Relaxed structures: MoSeTe on HfSSe

In the stack, the two sheets are strained by up to about 3% to share a cell.

The stack (Hf16Mo19S16Se35Te19), relaxed in r2SCAN+rVV10:
105
Lattice="14.8403 0 0 -7.4202 12.8521 0 0 0 24.1376" pbc="T T F"
S -0.001 2.141 7.007
S 3.71 2.143 7.008
S 7.422 2.143 7.008
S 11.13 2.141 7.008
S -1.855 5.355 7.008
S 1.855 5.355 7.008
S 5.565 5.354 7.007
S 9.274 5.356 7.007
S -3.71 8.568 7.008
S 0.001 8.569 7.007
S 3.709 8.568 7.008
S 7.42 8.568 7.008
S -5.565 11.782 7.008
S -1.855 11.779 7.008
S 1.854 11.782 7.008
S 5.566 11.781 7.008
Hf 0 0 8.387
Hf 3.71 -0.001 8.385
Hf 7.421 0 8.384
Hf 11.13 0 8.383
Hf -1.854 3.213 8.385
Hf 1.855 3.213 8.384
Hf 5.565 3.214 8.386
Hf 9.275 3.213 8.384
Hf -3.711 6.426 8.385
Hf 0 6.427 8.385
Hf 3.71 6.426 8.384
Hf 7.42 6.426 8.386
Hf -5.565 9.639 8.382
Hf -1.855 9.639 8.386
Hf 1.854 9.639 8.386
Hf 5.565 9.639 8.385
Se 1.854 1.074 9.986
Se 5.567 1.069 9.976
Se 9.275 1.07 9.991
Se 12.985 1.071 9.989
Se 0 4.28 9.985
Se 3.712 4.286 9.989
Se 7.421 4.284 9.99
Se 11.127 4.286 9.979
Se -1.851 7.497 9.984
Se 1.853 7.498 9.988
Se 5.562 7.494 9.982
Se 9.276 7.498 9.989
Se -3.713 10.71 9.988
Se -0.001 10.709 9.989
Se 3.712 10.714 9.98
Se 7.423 10.707 9.986
Te 11.243 0.62 13.667
Te 5.385 1.299 13.681
Te -0.469 1.976 13.667
Te 8.512 2.65 13.668
Te 2.651 3.325 13.669
Te 11.639 4.001 13.678
Te 5.775 4.681 13.667
Te -0.081 5.361 13.673
Te 8.902 6.03 13.668
Te 3.047 6.706 13.669
Te -2.82 7.384 13.674
Te 6.172 8.066 13.676
Te 0.309 8.737 13.666
Te 9.292 9.416 13.666
Te 3.433 10.087 13.677
Te -2.42 10.768 13.67
Te 6.555 11.446 13.672
Te 0.702 12.123 13.668
Te -5.156 12.792 13.671
Mo 0.31 0.171 15.531
Mo 9.293 0.847 15.531
Mo 3.432 1.522 15.534
Mo 12.418 2.197 15.532
Mo 6.559 2.878 15.532
Mo 0.7 3.553 15.531
Mo 9.683 4.228 15.532
Mo 3.824 4.904 15.531
Mo -2.033 5.582 15.534
Mo 6.95 6.257 15.531
Mo 1.092 6.935 15.531
Mo 10.071 7.611 15.532
Mo 4.216 8.285 15.534
Mo -1.643 8.963 15.531
Mo 7.341 9.642 15.533
Mo 1.48 10.316 15.531
Mo -4.375 10.991 15.532
Mo 4.604 11.67 15.533
Mo -1.251 12.346 15.533
Se 11.245 0.621 17.145
Se 5.387 1.297 17.146
Se -0.471 1.974 17.145
Se 8.511 2.65 17.145
Se 2.653 3.327 17.145
Se 11.636 4.002 17.145
Se 5.778 4.68 17.145
Se -0.08 5.356 17.145
Se 8.901 6.032 17.145
Se 3.044 6.708 17.145
Se -2.815 7.385 17.145
Se 6.169 8.062 17.145
Se 0.31 8.738 17.145
Se 9.292 9.415 17.145
Se 3.434 10.091 17.145
Se -2.423 10.767 17.145
Se 6.558 11.445 17.145
Se 0.701 12.12 17.145
Se -5.158 12.796 17.145
